Relaxed point defects in In2Sc2Ir4Ba5Sr7O24 (P2)

Each is one defect in a periodic cell, named by the atoms that it adds and removes. Nearby atoms may have rearranged, and its site needn't be the most stable one. Unless it was free, the lattice is the bulk crystal's, which may come from another functional.

Ba in place of one O atom (Ba11In4Ir8O47Sc4Sr14, charge +2), loosely relaxed in r2SCAN:
88
Lattice="-6.4128 0 9.502 7.3206 0 9.4998 -6.8667 9.8677 0.0011" pbc="T T T"
O -1.1 1.525 1.183
O -3.096 5.743 2.047
O -6.549 9.216 2.047
Ir -5.054 5.078 2.381
Ba -2.393 3.247 2.95
O -5.658 6.643 3.621
O -1.297 0.96 4.209
O -4.649 4.123 4.211
Sc -3.158 0.18 4.663
Sr -3.2 6.319 4.78
Sr -6.635 8.627 4.799
Sc -3.274 9.83 4.783
In -6.402 5.029 4.957
O 1.762 0.913 5.238
O -1.724 4.141 5.314
O -4.2 8.285 5.899
O -7.659 6.625 5.953
O -0.809 6.638 5.953
Ba -0.576 1.875 6.553
Ba -4.044 3.102 6.6
O -2.812 0.511 6.733
O 4.056 0.615 6.817
O 0.544 4.49 6.845
O -6.33 4.491 7.013
Ir 2.095 0.017 7.11
Ir -8.319 5.082 7.221
Ir -1.442 5.059 7.155
O -3.405 5.728 7.444
O -6.725 9.207 7.445
Sr -5.575 6.879 7.797
Sr -2.201 8.128 7.77
Sr -8.938 8.132 7.908
Sr 1.066 6.806 7.997
O 1.512 1.581 8.372
O -2.09 3.461 8.393
O -5.357 1.742 8.565
O -11.295 8.87 8.886
O -4.438 8.988 8.947
O -1.117 6.034 8.956
O -8.035 6.062 9.033
In -6.343 0.073 9.432
Sc -3.024 5.096 9.449
In 0.449 0.013 9.515
Sr -3.058 1.338 9.47
Sr 3.871 1.366 9.509
Ba 0.392 3.702 9.537
Ba -6.461 3.783 9.598
Sc -9.896 5.086 9.558
O -4.917 6.055 9.997
O -1.497 8.985 10.022
O 1.91 6.032 10.09
O -8.414 8.969 10.084
O 2.898 3.496 10.624
O -0.659 1.552 10.656
O -3.858 3.566 10.669
Sr -0.273 7.008 10.995
Sr -3.849 8.165 11.203
O -2.592 5.929 11.291
Sr -7.271 6.86 11.254
Sr -10.677 8.107 11.251
O -6.144 9.221 11.582
Ir -4.5 5.192 11.843
Ir -8.111 9.852 11.908
Ir -1.206 9.85 11.887
O 3.728 0.694 12.121
O -3.211 0.577 12.186
O -6.424 4.48 12.198
O 0.264 4.537 12.289
Ba -5.414 1.889 12.449
Ba 1.452 1.883 12.481
Ba -2.014 2.95 12.484
O -5.309 6.755 13.023
O -8.725 8.278 13.124
O -1.961 8.301 13.276
Sr -1.567 5.832 13.353
O -4.134 4.369 13.73
O -0.956 0.876 13.793
In -6.228 5.068 14.247
Sr -6.455 8.682 14.221
O 2.211 0.744 14.661
O -1.088 4.036 14.884
Ba -3.628 6.966 14.961
Ba -3.55 3.207 16.025
Ba -0.084 1.829 16.119
Ir -4.262 9.538 16.416
O -6.268 9.117 16.903
O -2.986 5.761 17.102
O -1.638 3.506 17.963

Ba in place of one O atom (Ba11In4Ir8O47Sc4Sr14, charge +4), loosely relaxed in r2SCAN:
88
Lattice="-6.4128 0 9.502 7.3206 0 9.4998 -6.8667 9.8677 0.0011" pbc="T T T"
O -1.066 1.487 1.174
O -3.095 5.734 2.021
O -6.573 9.153 2.112
Ir -5.05 5.067 2.373
Ba -2.385 3.271 2.916
O -5.622 6.626 3.63
O -1.238 0.992 4.195
O -4.658 4.08 4.196
Sc -3.042 0.197 4.596
Sr -3.224 6.336 4.764
Sr -6.58 8.623 4.806
Sc -3.292 9.857 4.778
In -6.412 5.02 4.93
O 1.771 0.95 5.247
O -1.728 4.175 5.309
O -4.2 8.299 5.891
O -7.628 6.627 5.954
O -0.765 6.662 5.96
Ba -0.546 1.895 6.551
Ba -3.967 3.227 6.578
O -2.851 0.551 6.683
O 4.038 0.622 6.824
O 0.564 4.522 6.825
O -6.316 4.456 6.996
Ir 2.088 0.025 7.108
Ir -8.3 5.082 7.205
Ir -1.414 5.084 7.155
O -6.739 9.219 7.44
O -3.379 5.744 7.454
Sr -5.574 6.875 7.786
Sr -2.231 8.138 7.779
Sr -8.906 8.125 7.898
Sr 1.041 6.822 8.057
O -5.267 1.432 8.424
O 1.51 1.582 8.375
O -2.069 3.482 8.39
O -11.32 8.94 8.911
O -4.445 8.977 8.938
O -8.003 6.039 9.02
O -1.102 6.041 8.967
In 0.458 0.008 9.511
Sr -2.966 1.337 9.536
Sr 3.843 1.378 9.503
Ba -6.419 3.737 9.54
Ba 0.412 3.705 9.54
Sc -9.894 5.095 9.528
Sc -3 5.103 9.46
In 0.439 9.812 9.537
O -4.924 6.007 9.981
O 1.925 6.044 10.093
O -1.538 8.921 10.084
O -8.419 8.98 10.072
O 2.897 3.501 10.6
O -0.637 1.561 10.663
O -3.868 3.545 10.65
Sr -0.278 6.906 11.068
Sr -7.276 6.854 11.211
Sr -3.862 8.162 11.199
O -2.584 5.906 11.325
Sr -10.676 8.105 11.277
O -6.153 9.221 11.576
Ir -4.495 5.189 11.834
Ir -1.204 9.835 11.908
Ir -8.12 9.866 11.899
O 3.742 0.726 12.132
O -3.209 0.599 12.172
O -6.411 4.459 12.177
O 0.252 4.548 12.286
Ba -5.392 1.883 12.47
Ba 1.446 1.854 12.486
Ba -2 2.978 12.485
O -5.319 6.756 12.979
O -8.769 8.288 13.096
O -1.983 8.291 13.336
Sr -1.678 5.834 13.471
O -0.958 0.889 13.785
O -4.062 4.521 13.768
Sr -6.584 8.636 14.147
In -6.249 5.056 14.224
O 2.247 0.278 14.647
O -1.089 4.031 14.88
Ba -3.818 7.065 14.955
Ba -3.549 3.236 16.031
Ba -0.182 1.849 16.102
Ir 2.507 0.009 16.578
O -2.961 5.839 17.048
O -6.308 9.207 16.961
O -1.626 3.509 17.954

Ba in place of one O atom (Ba11In4Ir8O47Sc4Sr14, charge -2), loosely relaxed in r2SCAN:
88
Lattice="-6.4128 0 9.502 7.3206 0 9.4998 -6.8667 9.8677 0.0011" pbc="T T T"
O -1.162 1.598 1.175
O -3.032 5.776 2.016
O -6.567 9.198 2.01
Ir -4.971 5.088 2.341
Ba -2.334 3.23 3.022
O -5.587 6.696 3.528
O -1.261 0.982 4.221
O -4.696 4.215 4.21
Sc 3.555 0.003 4.681
In -6.61 5.184 4.742
Sr -6.653 8.654 4.746
Sr -3.136 6.32 4.827
Sc -3.082 0.02 4.853
O 1.748 0.863 5.213
O -1.777 4.143 5.415
O -4.147 8.282 5.907
O -7.643 6.713 5.979
Ba -0.472 1.946 6.483
Ba -3.96 3.105 6.5
O -1.109 6.81 6.604
O -2.513 0.592 6.767
O 4.001 0.845 6.752
O -6.287 4.565 6.824
Ir 2.119 0.021 7.097
O 0.557 4.474 7.06
Ir -8.27 5.139 7.181
Ir -1.458 4.968 7.323
O -6.674 9.152 7.418
O -3.463 5.515 7.578
Sr -9.045 8.157 7.737
Sr -5.665 6.813 7.768
O -5.307 1.6 8.251
O 1.537 1.572 8.365
O -2.026 3.259 8.435
Sr -2.559 7.666 8.357
O -11.24 8.889 8.858
O -7.929 6.048 9.021
O -4.5 9.009 8.958
O -1.142 5.817 9.179
In 0.252 9.796 9.298
Sr -3.031 1.237 9.415
In 0.397 0.012 9.464
Sr 3.959 1.355 9.454
Ba -6.392 3.681 9.494
Sc -9.825 5.104 9.524
Ba 0.47 3.695 9.556
Sc -2.991 4.835 9.571
O -4.758 6.012 9.955
O 2.024 6.011 10.008
O -8.395 8.929 10.088
O -1.73 8.74 10.291
O -3.932 3.279 10.607
O 3.017 3.488 10.615
O -0.63 1.533 10.667
Sr -10.728 8.124 11.17
Sr -3.808 8.18 11.165
Sr -7.234 6.804 11.281
Sr -0.385 6.843 11.285
O -2.527 5.605 11.543
O -6.099 9.225 11.518
Ir -4.487 4.994 11.769
Ir -8.066 9.847 11.928
Ir -1.204 9.846 11.933
O -6.5 4.438 11.993
O -3.173 0.56 12.182
O 0.383 4.477 12.197
O 3.705 0.575 12.257
Ba -5.422 1.864 12.413
Ba 1.529 1.925 12.452
Ba -1.945 3.144 12.492
O -4.797 6.73 12.712
O -8.664 8.287 13.18
O -1.684 8.283 13.205
O -4.205 4.102 13.63
O -0.913 0.947 13.781
Sr -5.514 8.55 13.758
Sr -2.722 6.303 14.18
In -6.219 5.319 14.289
O 2.268 0.891 14.667
O -1.242 4.274 14.802
O -3.642 8.254 15.318
Ba -7.38 9.087 15.807
Ba -0.058 2.23 16.021
Ba -3.617 3.277 16
Ir -4.417 9.789 16.514
O -2.889 5.78 17.018
Sr -5.089 6.808 17.297
O -1.599 3.535 17.895

Ba in place of one O atom (Ba11In4Ir8O47Sc4Sr14, charge -4), relaxed in r2SCAN:
88
Lattice="-6.4128 0 9.502 7.3206 0 9.4998 -6.8667 9.8677 0.0011" pbc="T T T"
O -1.293 1.714 1.217
Sr -4.368 8.088 1.662
O -3.002 5.665 1.87
Ir -4.989 5.081 2.193
O -6.576 9.102 2.16
Ba -2.337 2.999 3.105
O -5.486 6.677 3.415
O -4.366 4.117 3.832
O -1.308 0.799 4.253
Sr -3.222 6.308 4.678
Sr -6.626 8.463 4.655
In -6.517 4.984 4.842
O 1.849 0.859 5.188
O -1.635 4.154 5.343
O -4.095 8.222 5.837
O -7.774 6.64 5.973
O -0.797 6.634 6.022
Ba -3.919 3.243 6.074
Ba -0.486 1.752 6.522
O -2.738 0.629 6.715
O 4.132 0.594 6.839
O 0.54 4.458 6.906
O -6.619 9.012 7.004
Ir -4.691 9.806 7.025
Ir -4.706 0.148 7.089
Ir -1.441 5.039 7.205
Ir -8.364 5.067 7.219
O -3.391 5.708 7.473
O -6.435 4.245 7.572
Sr -8.964 8.142 7.648
Sr -5.609 6.756 7.695
Sr -2.099 8.113 7.755
O 1.697 1.613 8.23
O -2.188 3.434 8.404
Ba -4.931 2.754 8.812
O -11.125 8.878 8.8
O -4.317 8.848 8.851
O -1.169 6.003 9.027
O -8.186 6.239 8.951
In -6.415 9.819 9.347
In -6.339 0.049 9.492
Sr 3.869 1.306 9.456
Ba 0.384 3.641 9.488
Sc -2.992 5.119 9.519
Sr -2.573 1.001 9.58
O 1.844 6.071 9.88
Ba -7.266 4.185 10.019
O -4.938 5.938 9.987
O -1.516 8.929 10.027
O -8.636 8.77 10.343
O 2.903 3.467 10.491
O -3.717 3.452 10.783
O -0.692 1.712 10.935
Sr -0.375 6.838 11.212
Sr -3.844 8.118 11.208
Sr -7.274 7.053 11.304
O -2.657 5.802 11.497
O -6.045 9.194 11.764
Ir -4.573 5.047 11.858
Ir -1.202 9.837 11.87
Ir -8.03 9.845 12.016
O 0.343 4.528 12.055
O 3.694 0.541 12.16
O -3.125 0.555 12.25
Ba -5.363 1.776 12.427
Ba 1.487 1.894 12.436
O -6.478 4.38 12.374
Ba -1.882 3.226 12.608
O -5.254 6.638 12.979
O -1.689 8.202 13.035
O -8.558 8.217 13.191
O -4.229 4.214 13.706
O -0.814 0.909 13.84
Sr -2.651 6.257 14.175
Sc -2.778 9.728 14.243
In -6.135 5.134 14.339
Sr -6.096 8.632 14.282
Sc -9.559 9.803 14.269
O 2.306 0.966 14.685
O -1.36 4.07 14.943
O -3.718 8.122 15.064
Ba -3.597 3.164 15.973
Ba -0.096 1.884 16.058
O -2.995 5.778 16.813
O -6.224 9.184 16.79
Sr -5.085 6.951 17.146
O -1.806 3.503 17.877
Sc -2.749 5.16 18.887

Ba in place of one O atom (Ba11In4Ir8O47Sc4Sr14, charge +3, atomic moments summing to 1 μB), relaxed in r2SCAN:
88
Lattice="-6.4128 0 9.502 7.3206 0 9.4998 -6.8667 9.8677 0.0011" pbc="T T T"
O -1.106 1.532 1.198
O -3.097 5.741 2.039
O -6.551 9.219 2.032
Ir -5.056 5.081 2.379
Ba -2.4 3.252 2.951
O -5.655 6.648 3.619
O -1.307 0.95 4.21
O -4.655 4.115 4.207
Sc -3.14 0.151 4.633
Sr -3.211 6.323 4.777
Sr -6.612 8.637 4.805
Sc -3.28 9.837 4.782
In -6.397 5.031 4.955
O 1.765 0.924 5.247
O -1.732 4.142 5.317
O -7.655 6.631 5.95
O -4.199 8.29 5.903
O -0.8 6.64 5.96
Ba -0.577 1.871 6.545
Ba -4.036 3.146 6.604
O -2.848 0.462 6.74
O 4.056 0.613 6.826
O 0.544 4.483 6.839
O -6.329 4.492 7.008
Ir 2.096 0.019 7.114
Ir -8.317 5.082 7.213
Ir -1.438 5.059 7.155
O -3.398 5.729 7.447
O -6.724 9.21 7.443
Sr -5.568 6.877 7.799
Sr -2.211 8.126 7.766
Sr -8.894 8.097 7.911
Sr 1.056 6.758 7.997
O 1.503 1.582 8.37
O -2.09 3.463 8.391
O -5.354 1.729 8.564
O -11.272 8.888 8.835
O -4.437 8.99 8.948
O -1.115 6.037 8.952
O -8.031 6.051 9.031
In -6.355 0.098 9.448
In 0.449 0.013 9.518
Sr -3.039 1.37 9.505
Sr 3.855 1.379 9.509
Ba 0.391 3.704 9.547
Sc -3.021 5.099 9.458
Ba -6.456 3.793 9.595
Sc -9.899 5.083 9.552
O -4.914 6.05 9.999
O -1.482 8.998 10.008
O 1.917 6.046 10.088
O -8.424 8.977 10.082
O 2.89 3.498 10.624
O -0.653 1.557 10.665
O -3.854 3.57 10.68
Sr -0.269 7 10.985
Sr -7.272 6.858 11.244
Sr -3.861 8.164 11.2
O -2.589 5.935 11.295
Sr -10.669 8.107 11.263
O -6.151 9.223 11.583
Ir -4.496 5.199 11.85
Ir -1.207 9.845 11.882
Ir -8.117 9.857 11.908
O 3.729 0.692 12.132
O -3.214 0.581 12.185
O -6.418 4.476 12.2
O 0.264 4.543 12.285
Ba -5.408 1.891 12.472
Ba 1.449 1.878 12.495
Ba -2.018 2.949 12.503
O -5.32 6.758 13.019
O -8.737 8.279 13.118
O -1.969 8.287 13.278
Sr -1.561 5.833 13.352
O -4.123 4.398 13.745
O -0.953 0.873 13.794
In -6.242 5.058 14.242
Sr -6.494 8.656 14.184
O 2.208 0.658 14.707
O -1.091 4.042 14.879
Ba -3.643 6.928 14.933
Ba -3.546 3.202 16.029
Ba -0.118 1.857 16.108
Ir -4.265 9.576 16.459
O -6.215 9.132 16.869
O -2.986 5.772 17.092
O -1.636 3.507 17.958

Ba in place of one O atom (Ba11In4Ir8O47Sc4Sr14, charge -1, atomic moments summing to 0.8 μB), loosely relaxed in r2SCAN:
88
Lattice="-6.4128 0 9.502 7.3206 0 9.4998 -6.8667 9.8677 0.0011" pbc="T T T"
O -1.128 1.545 1.115
O -3.023 5.765 2.022
O -6.571 9.201 1.98
Ir -4.967 5.087 2.341
Ba -2.328 3.229 3.019
O -5.586 6.699 3.529
O -1.277 0.934 4.22
O -4.698 4.208 4.207
Sc 3.536 0.013 4.675
In -6.608 5.187 4.741
Sc -3.096 0.006 4.829
Sr -3.14 6.308 4.814
Sr -6.658 8.642 4.753
O 1.739 0.867 5.221
O -1.781 4.13 5.411
O -4.125 8.287 5.929
O -7.654 6.713 5.977
Ba -0.511 1.929 6.495
Ba -3.973 3.109 6.503
O -1.115 6.815 6.627
O -2.622 0.593 6.755
O 4.003 0.809 6.804
O -6.292 4.566 6.823
O 0.543 4.462 7.038
Ir 2.103 0.018 7.109
Ir -8.275 5.14 7.182
Ir -1.462 4.963 7.316
O -6.701 9.169 7.416
O -3.47 5.506 7.579
Sr -5.684 6.822 7.77
Sr -9.044 8.151 7.755
O -5.297 1.609 8.305
Sr -2.605 7.658 8.312
O 1.519 1.574 8.364
O -2.028 3.257 8.431
O -11.208 8.903 8.914
O -7.934 6.051 9.02
O -4.509 9.012 8.969
O -1.148 5.831 9.168
In 0.353 9.8 9.336
In 0.397 0.013 9.476
Sr -3.002 1.25 9.457
Sr 3.923 1.374 9.46
Ba -6.384 3.705 9.494
Sc -9.823 5.103 9.528
Ba 0.462 3.692 9.557
Sc -2.986 4.835 9.564
O -4.75 6.014 9.944
O 2.023 6.011 10.008
O -8.381 8.926 10.102
O -1.654 8.838 10.178
O -3.922 3.285 10.607
O 3.014 3.484 10.622
O -0.62 1.537 10.681
Sr -3.74 8.146 11.142
Sr -10.692 8.107 11.199
Sr -7.219 6.806 11.29
Sr -0.362 6.83 11.271
O -2.521 5.635 11.524
O -6.085 9.226 11.519
Ir -4.475 4.999 11.761
Ir -1.202 9.846 11.903
Ir -8.061 9.85 11.935
O -6.481 4.421 11.99
O -3.171 0.571 12.174
O 0.385 4.485 12.195
O 3.699 0.564 12.257
Ba -5.415 1.878 12.425
Ba 1.516 1.928 12.466
Ba -1.935 3.165 12.487
O -4.764 6.738 12.681
O -8.691 8.3 13.182
O -1.706 8.285 13.177
O -4.203 4.119 13.626
Sr -5.459 8.542 13.718
O -0.947 0.967 13.79
Sr -2.718 6.299 14.192
In -6.228 5.332 14.267
O 2.237 0.87 14.712
O -1.237 4.269 14.805
O -3.65 8.257 15.359
Ba -7.405 9.087 15.766
Ba -0.07 2.231 16.022
Ba -3.632 3.274 15.992
Ir -4.431 9.788 16.588
O -2.893 5.772 17.016
Sr -5.088 6.777 17.283
O -1.598 3.532 17.895

Ba in place of one O atom (Ba11In4Ir8O47Sc4Sr14, charge -5, atomic moments summing to 0.5 μB), loosely relaxed in r2SCAN:
88
Lattice="-6.4128 0 9.502 7.3206 0 9.4998 -6.8667 9.8677 0.0011" pbc="T T T"
O -1.287 1.71 1.308
Sr -4.404 8.116 1.639
O -3.003 5.664 1.885
Ir -4.991 5.081 2.199
O -6.595 9.107 2.168
Ba -2.339 3.016 3.126
O -5.486 6.689 3.406
O -4.382 4.123 3.85
O -1.309 0.798 4.275
Sr -3.223 6.314 4.67
Sr -6.627 8.466 4.655
In -6.524 4.99 4.85
O 1.852 0.859 5.186
O -1.631 4.155 5.344
O -4.093 8.222 5.834
O -0.795 6.633 5.999
O -7.778 6.655 5.984
Ba -3.915 3.238 6.097
Ba -0.482 1.751 6.526
O -2.733 0.627 6.738
O 4.14 0.598 6.827
O 0.549 4.456 6.896
O -6.616 9.023 7.003
Ir -4.684 9.807 7.023
Ir -4.707 0.133 7.088
Ir -1.428 5.043 7.197
Ir -8.37 5.076 7.219
O -3.381 5.71 7.462
O -6.413 4.293 7.559
Sr -5.6 6.758 7.7
Sr -8.964 8.143 7.663
Sr -2.083 8.117 7.753
O 1.705 1.61 8.235
O -2.161 3.441 8.392
Ba -4.949 2.687 8.827
O -11.13 8.847 8.779
O -4.284 8.842 8.837
O -1.159 6.003 9.023
O -8.19 6.232 8.96
In -6.403 9.805 9.36
In -6.426 0.114 9.46
Sr 3.91 1.303 9.451
Ba 0.391 3.643 9.485
Sc -2.99 5.111 9.511
Sr -2.613 1.006 9.587
O 1.841 6.066 9.888
Ba -7.268 4.151 9.995
O -4.933 5.946 9.983
O -1.566 8.901 10.065
O -8.655 8.773 10.336
O 2.907 3.464 10.501
O -3.679 3.48 10.766
O -0.689 1.705 10.918
Sr -0.381 6.845 11.212
Sr -3.84 8.118 11.203
Sr -7.284 7.045 11.29
O -2.653 5.813 11.494
Ir -4.564 5.053 11.849
O -6.041 9.186 11.777
Ir -1.214 9.823 11.906
O 0.338 4.526 12.042
Ir -8.029 9.841 12.011
O 3.684 0.535 12.189
O -3.115 0.562 12.267
Ba -5.359 1.786 12.407
Ba 1.49 1.89 12.438
O -6.475 4.384 12.357
Ba -1.878 3.222 12.605
O -5.257 6.635 12.971
O -1.69 8.182 13.059
O -8.555 8.218 13.188
O -4.221 4.214 13.696
O -0.806 0.906 13.827
Sr -2.652 6.252 14.18
In -6.13 5.13 14.326
Sr -6.095 8.626 14.273
Sc -2.782 9.727 14.257
Sc -9.552 9.805 14.269
O 2.309 0.972 14.691
O -1.369 4.079 14.94
O -3.723 8.113 15.057
Ba -0.076 1.904 16.047
Ba -3.594 3.16 15.967
O -6.213 9.148 16.727
O -3.012 5.775 16.821
Sr -5.09 6.95 17.147
O -1.827 3.513 17.872
Sc -2.749 5.161 18.892

Ba in place of one Sc atom (Ba11In4Ir8O48Sc3Sr14, charge -1), loosely relaxed in r2SCAN:
88
Lattice="-6.4128 0 9.502 7.3206 0 9.4998 -6.8667 9.8677 0.0011" pbc="T T T"
O -1.057 1.546 1.157
O -3.028 5.707 1.98
O -6.53 9.191 2.088
Ir -4.989 5.094 2.313
Ba -2.394 3.193 2.985
O -5.595 6.678 3.534
O -4.698 4.203 4.182
O -1.379 0.909 4.276
In -6.639 5.11 4.747
Sr -3.206 6.327 4.75
Sr -6.671 8.601 4.816
Ba -3.208 9.851 4.751
O -1.715 4.202 5.319
O 1.443 0.967 5.4
O -7.697 6.633 5.954
O -0.822 6.679 5.966
O -4.38 8.079 6.112
Ba -4.022 3.192 6.51
Ba -0.635 1.894 6.581
Ba 2.821 3.172 6.555
O -2.819 0.573 6.809
O -6.324 4.45 6.838
O 0.55 4.505 6.844
O 4.043 0.686 7.195
Ir -8.296 5.054 7.172
Ir -1.426 5.093 7.188
Ir -4.825 9.849 7.199
O -6.786 9.165 7.448
O -3.387 5.706 7.522
Sr -5.614 6.813 7.796
Sr -9.037 8.083 7.755
Sr -2.197 8.107 7.822
O -5.352 1.546 8.346
O 1.507 1.585 8.421
O -2.062 3.502 8.419
O -11.325 8.925 8.916
O -7.971 6.013 8.987
O -1.1 6.046 9.016
O -4.438 8.924 9.011
Sr -2.978 1.343 9.448
Ba -6.418 3.717 9.502
Ba 0.45 3.761 9.499
Sc -9.847 5.084 9.492
Sc -2.98 5.084 9.513
In -6.412 9.838 9.502
In 0.454 9.836 9.5
Sr 3.889 1.342 9.553
O -4.856 6.012 10.017
O 2.006 6.045 9.984
O -8.385 8.923 9.993
O -1.498 8.924 10.087
O -0.596 1.586 10.581
O -3.909 3.484 10.57
O 2.967 3.502 10.58
Sr -7.211 6.812 11.208
Sr -10.629 8.107 11.179
Sr -3.789 8.082 11.246
Sr -0.361 6.861 11.264
O -2.574 5.728 11.53
O -6.039 9.165 11.556
O -3.135 0.686 11.805
Ir -4.532 5.055 11.832
Ir -8 9.849 11.804
Ir -1.184 9.844 11.923
O 3.728 0.572 12.19
O -6.503 4.448 12.166
O 0.356 4.503 12.157
Ba 1.546 1.896 12.421
Ba -1.918 3.174 12.442
Ba -5.385 1.856 12.481
O -8.448 8.08 12.889
O -5.13 6.634 13.05
O -1.769 8.258 13.142
O -0.537 0.971 13.601
O -4.249 4.15 13.694
Sr -6.156 8.601 14.185
In -6.188 5.111 14.256
Sr -2.751 6.294 14.252
Sc -2.751 9.824 14.25
O 2.287 0.905 14.723
O -1.255 4.148 14.81
O -3.735 8.258 15.359
Ba -0.117 1.854 16.028
Ir -4.319 9.844 16.579
O -6.294 9.189 16.914
O -2.933 5.727 16.974
Sr -5.143 6.863 17.239
O -1.6 3.483 17.931

Ba in place of one Ir atom (Ba11In4Ir7O48Sc4Sr14, charge -1), loosely relaxed in r2SCAN:
88
Lattice="-6.4128 0 9.502 7.3206 0 9.4998 -6.8667 9.8677 0.0011" pbc="T T T"
O -1.089 1.731 1.054
O -3.033 5.774 1.925
O -6.413 9.048 2.131
Ir -4.952 5.013 2.268
Ba -2.308 3.407 2.869
O -5.544 6.569 3.488
O -4.649 4.138 4.126
O -2.344 1.612 4.609
In -6.559 5.007 4.725
Sr -3.159 6.331 4.731
Sr -6.418 8.428 4.806
O -8.814 8.501 4.838
O 1.728 0.87 5.127
Sc -10.322 9.845 5.154
O -1.638 4.324 5.253
O -4.112 8.269 5.833
O -7.419 6.526 6.011
O -0.73 6.711 5.954
Ba -3.923 3.132 6.438
Ba -0.658 1.856 6.465
O 4.024 0.644 6.721
O -6.264 4.345 6.821
O 0.592 4.468 6.794
Ir -4.778 9.859 7.007
Ir -8.215 5.023 7.146
Ir -1.357 5.105 7.139
O -2.868 0.57 7.179
Ir -11.752 9.844 7.306
O -6.716 9.175 7.35
O -3.316 5.758 7.464
Sr -8.961 8.087 7.605
Sr -5.531 6.801 7.731
Sr -2.137 8.107 7.69
O 1.518 1.547 8.259
O -2.001 3.492 8.361
O -5.35 1.538 8.539
O -4.467 8.96 8.828
O -7.923 5.989 8.974
O -1.028 5.983 8.996
O -11.431 8.882 9.059
Sr 3.918 1.356 9.276
Ba -6.354 3.738 9.436
Ba 0.502 3.662 9.437
Sc -9.824 5.069 9.419
In -6.456 9.848 9.401
Sr -2.982 1.312 9.519
Sc -2.902 5.086 9.46
In 0.335 9.832 9.637
O 2.016 5.938 9.94
O -4.818 5.98 9.927
O -1.686 8.911 9.928
O -8.435 8.964 9.985
O 3.009 3.396 10.542
O -0.581 1.549 10.607
O -3.796 3.504 10.59
Sr -3.948 8.019 11.012
Sr -0.213 6.744 11.121
Sr -7.263 6.853 11.184
Sr -10.628 8.08 11.188
O -6.185 9.128 11.42
O -2.507 5.844 11.512
Ir -4.464 5.107 11.79
Ir -8.074 9.854 11.837
O 0.419 4.407 12.106
O -6.415 4.509 12.103
O -3.129 0.667 12.174
Ba -1.385 9.86 12.231
Ba -5.285 1.942 12.355
Ba 1.566 1.755 12.516
Ba -1.86 3.219 12.452
O -3.795 9.599 12.765
O -5.118 6.665 12.98
O -8.672 8.276 13.062
O -4.195 4.21 13.635
O -0.859 0.885 13.705
Sr -6.048 8.643 14.134
In -6.123 5.167 14.22
Sc -9.595 9.845 14.179
Sr -2.738 6.424 14.311
O -1.212 4.178 14.778
O 2.025 0.991 14.995
O -4.008 8.183 15.569
Ba -3.57 3.205 15.92
Ba -0.128 1.855 16.071
O -2.853 5.741 16.917
O -6.376 9.235 17.045
Sr -5.152 6.853 17.267
O -1.654 3.465 17.84

Ba in place of one In atom (Ba11In3Ir8O48Sc4Sr14, charge -1), relaxed in r2SCAN:
88
Lattice="-6.4128 0 9.502 7.3206 0 9.4998 -6.8667 9.8677 0.0011" pbc="T T T"
O -1.073 1.552 1.128
Sr -4.309 8.087 1.744
O -3.05 5.712 2.021
O -6.563 9.194 2.084
Ir -5.005 5.054 2.322
Ba -2.418 3.171 2.968
O -5.614 6.637 3.531
O -4.713 4.159 4.185
O -1.362 0.903 4.251
In -6.636 5.098 4.748
Sr -3.203 6.305 4.748
Sr -6.649 8.59 4.707
Sc -3.205 9.831 4.747
O 1.789 0.897 5.201
O -1.698 4.158 5.312
O -4.158 8.251 5.846
O -7.689 6.633 5.93
O -0.802 6.637 5.964
Ba -0.536 1.849 6.497
Ba -3.995 3.17 6.525
O -2.785 0.594 6.823
O 4.108 0.613 6.8
O -6.292 4.485 6.849
O 0.567 4.477 6.836
Ir -4.708 9.855 7.036
O -6.712 9.092 7.093
Ir -11.615 9.854 7.103
Ir -8.266 5.083 7.184
Ir -1.408 5.054 7.174
O -3.364 5.711 7.476
Sr -5.525 6.859 7.697
Sr -2.103 8.087 7.75
Sr -9.03 8.091 7.76
O 1.701 1.725 8.193
O -5.337 1.551 8.368
O -2.055 3.462 8.407
O -4.145 8.872 8.828
O -11.343 8.923 8.934
O -1.091 6.009 9.005
O -7.961 6.05 9.015
Sr 3.919 1.333 9.436
Ba 0.452 3.723 9.498
Ba -6.414 3.764 9.499
Sc -9.844 5.081 9.505
Sc -2.982 5.08 9.493
Ba -6.411 9.808 9.499
In 0.456 9.839 9.498
Sr -3.009 1.333 9.56
O 1.997 6.009 9.992
O -4.865 6.051 9.985
O -1.479 8.923 10.064
O -8.677 8.869 10.171
O -3.925 3.491 10.572
O 2.964 3.463 10.588
O -0.791 1.725 10.803
Sr -0.386 6.833 11.236
Sr -3.796 8.091 11.236
Sr -7.298 6.859 11.301
O -2.6 5.749 11.507
Ir -4.56 5.082 11.815
O -6.11 9.092 11.904
Ir -1.207 9.854 11.894
Ir -8.115 9.855 11.961
O -6.533 4.484 12.15
O -3.197 0.613 12.195
O 3.696 0.595 12.172
O 0.341 4.476 12.16
Ba -5.402 1.875 12.466
Ba 1.446 1.85 12.498
Ba -1.979 3.217 12.516
O -5.137 6.632 13.069
O -1.795 8.27 13.116
O -8.664 8.251 13.151
O -4.281 4.172 13.662
O -0.879 0.9 13.793
Sr -2.75 6.327 14.249
Sc -2.75 9.831 14.248
In -6.189 5.097 14.251
Sr -6.177 8.59 14.29
O 2.272 0.901 14.743
O -1.223 4.171 14.836
O -3.707 8.27 15.381
Ba -0.1 1.873 16.032
Ba -3.525 3.216 15.981
O -6.26 9.193 16.914
O -2.905 5.748 16.992
Sr -5.117 6.834 17.262
O -1.581 3.491 17.925
